Relaxed structures from a DFT study of Ru(CH3)Cp adsorbed on Ru(0001)

They can include metastable forms and reference structures, such as a clean host or a free molecule. Learned potentials proposed many of the starting structures, and made any amorphous part.

A slab (C6H8Ru65), relaxed in rev-vdW-DF2 with the first 32 atoms held:
79
Lattice="10.8425 0 0 -5.4212 9.3898 0 0 0 25" pbc="T T F"
Ru 0 1.565 6
Ru 2.711 1.565 6
Ru 5.421 1.565 6
Ru 8.132 1.565 6
Ru -1.355 3.912 6
Ru 1.355 3.912 6
Ru 4.066 3.912 6
Ru 6.777 3.912 6
Ru -2.711 6.26 6
Ru 0 6.26 6
Ru 2.711 6.26 6
Ru 5.421 6.26 6
Ru -4.066 8.607 6
Ru -1.355 8.607 6
Ru 1.355 8.607 6
Ru 4.066 8.607 6
Ru 1.355 0.783 8.138
Ru 4.066 0.783 8.138
Ru 6.777 0.783 8.138
Ru 9.487 0.783 8.138
Ru 0 3.13 8.138
Ru 2.711 3.13 8.138
Ru 5.421 3.13 8.138
Ru 8.132 3.13 8.138
Ru -1.355 5.477 8.138
Ru 1.355 5.477 8.138
Ru 4.066 5.477 8.138
Ru 6.777 5.477 8.138
Ru -2.711 7.825 8.138
Ru 0 7.825 8.138
Ru 2.711 7.825 8.138
Ru 5.421 7.825 8.138
Ru 0.007 1.557 10.28
Ru 2.72 1.57 10.261
Ru 5.428 1.56 10.263
Ru 8.136 1.568 10.26
Ru -1.341 3.9 10.278
Ru 1.352 3.903 10.275
Ru 4.077 3.914 10.277
Ru 6.78 3.912 10.277
Ru -2.701 6.254 10.27
Ru 0.007 6.252 10.259
Ru 2.715 6.253 10.27
Ru 5.427 6.255 10.282
Ru -4.06 8.603 10.266
Ru -1.35 8.607 10.264
Ru 1.362 8.607 10.264
Ru 4.071 8.603 10.264
Ru 4.053 0.783 12.331
Ru 6.795 0.78 12.33
Ru 2.756 3.145 12.33
Ru 5.422 3.116 12.331
Ru 8.093 3.142 12.331
Ru -1.373 5.495 12.325
Ru 1.383 5.499 12.327
Ru 4.056 5.471 12.332
Ru 6.797 5.471 12.33
Ru -2.693 7.823 12.324
Ru 0.002 7.819 12.327
Ru 2.693 7.819 12.326
Ru 1.478 0.74 12.357
Ru 9.369 0.733 12.36
Ru 5.423 7.83 12.359
Ru 0.001 3.133 12.463
H -0.001 4.226 13.946
Ru 0.01 1.224 14.326
C -0.002 3.296 14.725
H 5.437 7.482 14.685
C 5.428 8.456 15.191
H -0.91 3.55 15.293
H 0.9 3.557 15.299
H 3.233 8.87 15.443
H -3.227 8.891 15.479
C 4.262 9.153 15.649
C -4.262 9.164 15.667
C 0.705 0.875 16.447
C 10.112 0.867 16.437
H 1.339 1.602 16.948
H 9.462 1.587 16.927

A slab (C6H8Ru65), relaxed in rev-vdW-DF2 with the first 32 atoms held:
79
Lattice="10.8425 0 0 -5.4212 9.3898 0 0 0 25" pbc="T T F"
Ru 0 1.565 6
Ru 2.711 1.565 6
Ru 5.421 1.565 6
Ru 8.132 1.565 6
Ru -1.355 3.912 6
Ru 1.355 3.912 6
Ru 4.066 3.912 6
Ru 6.777 3.912 6
Ru -2.711 6.26 6
Ru 0 6.26 6
Ru 2.711 6.26 6
Ru 5.421 6.26 6
Ru -4.066 8.607 6
Ru -1.355 8.607 6
Ru 1.355 8.607 6
Ru 4.066 8.607 6
Ru 1.355 0.783 8.138
Ru 4.066 0.783 8.138
Ru 6.777 0.783 8.138
Ru 9.487 0.783 8.138
Ru 0 3.13 8.138
Ru 2.711 3.13 8.138
Ru 5.421 3.13 8.138
Ru 8.132 3.13 8.138
Ru -1.355 5.477 8.138
Ru 1.355 5.477 8.138
Ru 4.066 5.477 8.138
Ru 6.777 5.477 8.138
Ru -2.711 7.825 8.138
Ru 0 7.825 8.138
Ru 2.711 7.825 8.138
Ru 5.421 7.825 8.138
Ru 0.006 1.563 10.265
Ru 2.718 1.562 10.282
Ru 5.424 1.562 10.277
Ru 8.132 1.559 10.261
Ru -1.351 3.907 10.265
Ru 1.363 3.911 10.27
Ru 4.07 3.902 10.277
Ru 6.785 3.909 10.263
Ru 5.422 6.249 10.261
Ru -2.708 6.256 10.264
Ru 0.011 6.258 10.259
Ru 2.717 6.267 10.276
Ru -4.059 8.605 10.266
Ru -1.346 8.602 10.27
Ru 1.373 8.601 10.278
Ru 4.076 8.606 10.28
Ru 4.081 0.768 12.33
Ru 6.747 0.81 12.331
Ru -0.004 3.148 12.327
Ru 2.712 3.142 12.332
Ru 5.433 3.136 12.331
Ru 8.143 3.115 12.33
Ru 1.35 5.442 12.327
Ru 4.076 5.431 12.33
Ru -1.349 5.478 12.327
Ru 6.77 5.488 12.33
Ru -2.7 7.811 12.324
Ru -0.025 7.832 12.325
Ru 1.352 0.777 12.359
Ru 9.472 0.909 12.362
Ru 5.519 7.739 12.356
Ru 2.709 7.822 12.462
H 1.751 7.286 13.942
Ru 4.365 8.763 14.327
H 1.665 0.919 14.69
C 2.556 7.751 14.724
C 0.816 0.441 15.196
H 2.773 6.841 15.302
H 1.885 8.418 15.285
H -0.632 2.14 15.46
H -3.897 7.714 15.47
C -0.367 1.105 15.66
C -4.647 8.476 15.664
C 9.731 0.18 16.443
C 5.015 8.319 16.445
H 8.784 0.384 16.935
H 4.699 7.405 16.941

A slab (C6H8Ru65), relaxed in rev-vdW-DF2 with the first 32 atoms held:
79
Lattice="10.8425 0 0 -5.4212 9.3898 0 0 0 25" pbc="T T F"
Ru 0 1.565 6
Ru 2.711 1.565 6
Ru 5.421 1.565 6
Ru 8.132 1.565 6
Ru -1.355 3.912 6
Ru 1.355 3.912 6
Ru 4.066 3.912 6
Ru 6.777 3.912 6
Ru -2.711 6.26 6
Ru 0 6.26 6
Ru 2.711 6.26 6
Ru 5.421 6.26 6
Ru -4.066 8.607 6
Ru -1.355 8.607 6
Ru 1.355 8.607 6
Ru 4.066 8.607 6
Ru 1.355 0.783 8.138
Ru 4.066 0.783 8.138
Ru 6.777 0.783 8.138
Ru 9.487 0.783 8.138
Ru 0 3.13 8.138
Ru 2.711 3.13 8.138
Ru 5.421 3.13 8.138
Ru 8.132 3.13 8.138
Ru -1.355 5.477 8.138
Ru 1.355 5.477 8.138
Ru 4.066 5.477 8.138
Ru 6.777 5.477 8.138
Ru -2.711 7.825 8.138
Ru 0 7.825 8.138
Ru 2.711 7.825 8.138
Ru 5.421 7.825 8.138
Ru 0.014 1.553 10.278
Ru 2.707 1.556 10.275
Ru 5.432 1.567 10.277
Ru 8.136 1.564 10.277
Ru -1.346 3.907 10.27
Ru 1.362 3.904 10.259
Ru 4.071 3.906 10.27
Ru 6.783 3.907 10.282
Ru -2.705 6.256 10.266
Ru 0.005 6.26 10.265
Ru 2.717 6.259 10.264
Ru 5.426 6.255 10.264
Ru -4.059 8.599 10.28
Ru -1.347 8.612 10.262
Ru 1.362 8.602 10.263
Ru 4.07 8.611 10.259
Ru 4.111 0.797 12.33
Ru 6.777 0.769 12.331
Ru 9.449 0.794 12.332
Ru -0.018 3.148 12.325
Ru 5.412 3.124 12.332
Ru 8.152 3.124 12.33
Ru 2.739 3.152 12.327
Ru -1.338 5.476 12.325
Ru 1.358 5.471 12.327
Ru 4.048 5.471 12.326
Ru -0.013 7.825 12.331
Ru 2.729 7.822 12.329
Ru 6.779 5.482 12.358
Ru -2.589 7.782 12.36
Ru 5.303 7.775 12.358
Ru 1.355 0.786 12.462
H 1.364 1.883 13.942
Ru -4.063 8.271 14.328
C 1.372 0.953 14.723
H 6.83 5.143 14.694
C 6.792 6.117 15.2
H 0.474 1.214 15.304
H 2.284 1.209 15.283
H 4.585 6.491 15.402
H -1.878 6.592 15.536
C 5.603 6.794 15.63
C -2.922 6.847 15.7
C 5.993 7.908 16.423
C -3.415 7.942 16.465
H 5.319 8.619 16.893
H -2.806 8.681 16.979

A slab (C6H8Ru65), relaxed in rev-vdW-DF2 with the first 32 atoms held:
79
Lattice="10.8425 0 0 -5.4212 9.3898 0 0 0 25" pbc="T T F"
Ru 0 1.565 6
Ru 2.711 1.565 6
Ru 5.421 1.565 6
Ru 8.132 1.565 6
Ru -1.355 3.912 6
Ru 1.355 3.912 6
Ru 4.066 3.912 6
Ru 6.777 3.912 6
Ru -2.711 6.26 6
Ru 0 6.26 6
Ru 2.711 6.26 6
Ru 5.421 6.26 6
Ru -4.066 8.607 6
Ru -1.355 8.607 6
Ru 1.355 8.607 6
Ru 4.066 8.607 6
Ru 1.355 0.783 8.138
Ru 4.066 0.783 8.138
Ru 6.777 0.783 8.138
Ru 9.487 0.783 8.138
Ru 0 3.13 8.138
Ru 2.711 3.13 8.138
Ru 5.421 3.13 8.138
Ru 8.132 3.13 8.138
Ru -1.355 5.477 8.138
Ru 1.355 5.477 8.138
Ru 4.066 5.477 8.138
Ru 6.777 5.477 8.138
Ru -2.711 7.825 8.138
Ru 0 7.825 8.138
Ru 2.711 7.825 8.138
Ru 5.421 7.825 8.138
Ru 0.001 1.567 10.278
Ru 2.713 1.564 10.263
Ru 5.435 1.565 10.253
Ru 8.141 1.563 10.285
Ru -1.353 3.898 10.271
Ru 1.36 3.91 10.269
Ru 4.074 3.906 10.259
Ru 6.783 3.911 10.266
Ru -2.709 6.258 10.254
Ru 0.01 6.266 10.257
Ru 2.709 6.263 10.267
Ru 5.435 6.258 10.27
Ru -4.06 8.601 10.269
Ru -1.343 8.598 10.273
Ru 1.356 8.608 10.263
Ru 4.071 8.601 10.276
Ru 1.354 0.787 12.339
Ru 4.065 0.827 12.321
Ru 6.792 0.782 12.335
Ru 9.485 0.78 12.338
Ru 0.012 3.118 12.332
Ru 2.71 3.132 12.32
Ru 5.426 3.129 12.322
Ru 8.122 3.125 12.332
Ru -1.333 5.468 12.342
Ru 1.397 5.461 12.321
Ru 4.073 5.472 12.324
Ru 6.769 5.484 12.33
Ru 2.701 7.82 12.333
Ru 5.418 7.813 12.336
Ru -2.789 7.825 12.371
Ru 0.006 7.798 12.482
H -1.109 5.636 14.194
C -0.636 6.715 14.221
Ru -1.498 8.815 14.47
H -1.596 7.073 14.846
H 3.83 2.408 14.887
H 0.199 6.539 14.917
C 3.826 1.452 15.407
H 1.627 0.976 15.555
C 2.656 0.707 15.782
H 6.014 1.108 15.817
C 4.983 0.783 15.933
C -2.328 8.953 16.513
C -0.889 9.005 16.605
H -2.97 8.187 16.94
H -0.255 8.267 17.09

A slab (C6H8Ru65), relaxed in rev-vdW-DF2 with the first 32 atoms held:
79
Lattice="10.8425 0 0 -5.4212 9.3898 0 0 0 25" pbc="T T F"
Ru 0 1.565 6
Ru 2.711 1.565 6
Ru 5.421 1.565 6
Ru 8.132 1.565 6
Ru -1.355 3.912 6
Ru 1.355 3.912 6
Ru 4.066 3.912 6
Ru 6.777 3.912 6
Ru -2.711 6.26 6
Ru 0 6.26 6
Ru 2.711 6.26 6
Ru 5.421 6.26 6
Ru -4.066 8.607 6
Ru -1.355 8.607 6
Ru 1.355 8.607 6
Ru 4.066 8.607 6
Ru 1.355 0.783 8.138
Ru 4.066 0.783 8.138
Ru 6.777 0.783 8.138
Ru 9.487 0.783 8.138
Ru 0 3.13 8.138
Ru 2.711 3.13 8.138
Ru 5.421 3.13 8.138
Ru 8.132 3.13 8.138
Ru -1.355 5.477 8.138
Ru 1.355 5.477 8.138
Ru 4.066 5.477 8.138
Ru 6.777 5.477 8.138
Ru -2.711 7.825 8.138
Ru 0 7.825 8.138
Ru 2.711 7.825 8.138
Ru 5.421 7.825 8.138
Ru 4.07 3.892 10.235
Ru 0.003 1.564 10.27
Ru 2.717 1.564 10.264
Ru 5.435 1.552 10.275
Ru 8.134 1.565 10.264
Ru -1.346 3.911 10.254
Ru 1.362 3.909 10.264
Ru 6.78 3.921 10.281
Ru -2.71 6.256 10.284
Ru 0.007 6.252 10.28
Ru 2.71 6.255 10.263
Ru 5.421 6.256 10.288
Ru -4.052 8.601 10.255
Ru -1.357 8.61 10.264
Ru 1.359 8.605 10.266
Ru 4.076 8.604 10.278
Ru 1.35 0.769 12.329
Ru 4.057 0.793 12.325
Ru 6.784 0.83 12.319
Ru 9.498 0.826 12.332
Ru -0.009 3.118 12.322
Ru 2.733 3.123 12.318
Ru 5.418 3.086 12.32
Ru 8.146 3.119 12.321
Ru -1.38 5.459 12.312
Ru -2.681 7.847 12.326
Ru 1.36 5.448 12.39
Ru 3.964 5.357 12.359
Ru 6.835 5.452 12.44
Ru -0.02 7.831 12.361
Ru 2.717 7.862 12.407
Ru 5.462 7.993 12.378
Ru 4.928 6.48 14.136
H 7.451 5.063 14.239
C 1.201 7.229 14.232
H 0.216 7.792 14.343
C 1.286 5.829 14.657
C 2.428 7.892 14.659
H 0.419 5.184 14.815
C 6.566 5.474 14.866
H 2.465 8.956 14.897
H 6.215 4.58 15.408
C 2.501 5.671 15.378
C 3.211 6.906 15.413
H 7.067 6.191 15.542
H 2.801 4.757 15.888
H 3.864 7.194 16.251

A slab (C6H8Ru65), relaxed in rev-vdW-DF2 with the first 32 atoms held:
79
Lattice="10.8425 0 0 -5.4212 9.3898 0 0 0 25" pbc="T T F"
Ru 0 1.565 6
Ru 2.711 1.565 6
Ru 5.421 1.565 6
Ru 8.132 1.565 6
Ru -1.355 3.912 6
Ru 1.355 3.912 6
Ru 4.066 3.912 6
Ru 6.777 3.912 6
Ru -2.711 6.26 6
Ru 0 6.26 6
Ru 2.711 6.26 6
Ru 5.421 6.26 6
Ru -4.066 8.607 6
Ru -1.355 8.607 6
Ru 1.355 8.607 6
Ru 4.066 8.607 6
Ru 1.355 0.783 8.138
Ru 4.066 0.783 8.138
Ru 6.777 0.783 8.138
Ru 9.487 0.783 8.138
Ru 0 3.13 8.138
Ru 2.711 3.13 8.138
Ru 5.421 3.13 8.138
Ru 8.132 3.13 8.138
Ru -1.355 5.477 8.138
Ru 1.355 5.477 8.138
Ru 4.066 5.477 8.138
Ru 6.777 5.477 8.138
Ru -2.711 7.825 8.138
Ru 0 7.825 8.138
Ru 2.711 7.825 8.138
Ru 5.421 7.825 8.138
Ru -0.005 1.567 10.246
Ru 2.708 1.56 10.274
Ru 5.428 1.559 10.284
Ru 8.135 1.564 10.279
Ru -1.35 3.912 10.266
Ru 1.357 3.909 10.256
Ru 4.075 3.906 10.261
Ru 6.778 3.894 10.256
Ru -2.717 6.24 10.258
Ru 0.002 6.255 10.272
Ru 2.709 6.261 10.259
Ru 5.435 6.273 10.266
Ru -4.058 8.606 10.27
Ru -1.353 8.607 10.269
Ru 1.366 8.611 10.277
Ru 4.087 8.598 10.285
Ru 6.778 0.783 12.332
Ru 9.47 0.805 12.33
Ru 0.013 3.12 12.335
Ru 2.692 3.129 12.322
Ru 5.428 3.089 12.333
Ru 8.16 3.122 12.324
Ru -1.345 5.491 12.329
Ru 1.33 5.468 12.316
Ru 4.037 5.469 12.322
Ru 0.015 7.82 12.326
Ru 2.699 7.853 12.329
Ru 4.064 0.795 12.363
Ru 1.343 0.917 12.383
Ru 6.782 5.464 12.396
Ru -2.577 7.76 12.372
Ru 5.351 7.809 12.461
Ru -3.543 8.878 14.196
C 5.52 4.926 14.444
C 4.243 5.623 14.445
C 6.6 5.875 14.545
C 4.537 7.062 14.473
C 5.993 7.241 14.648
H 5.62 3.869 14.721
H 3.36 5.203 14.932
H 3.828 7.773 14.906
H 7.547 5.633 15.029
H 3.816 0.94 15.383
H 6.256 7.871 15.573
C 3.054 0.228 15.734
H -1.871 8.771 16.238
H 2.37 0.737 16.437
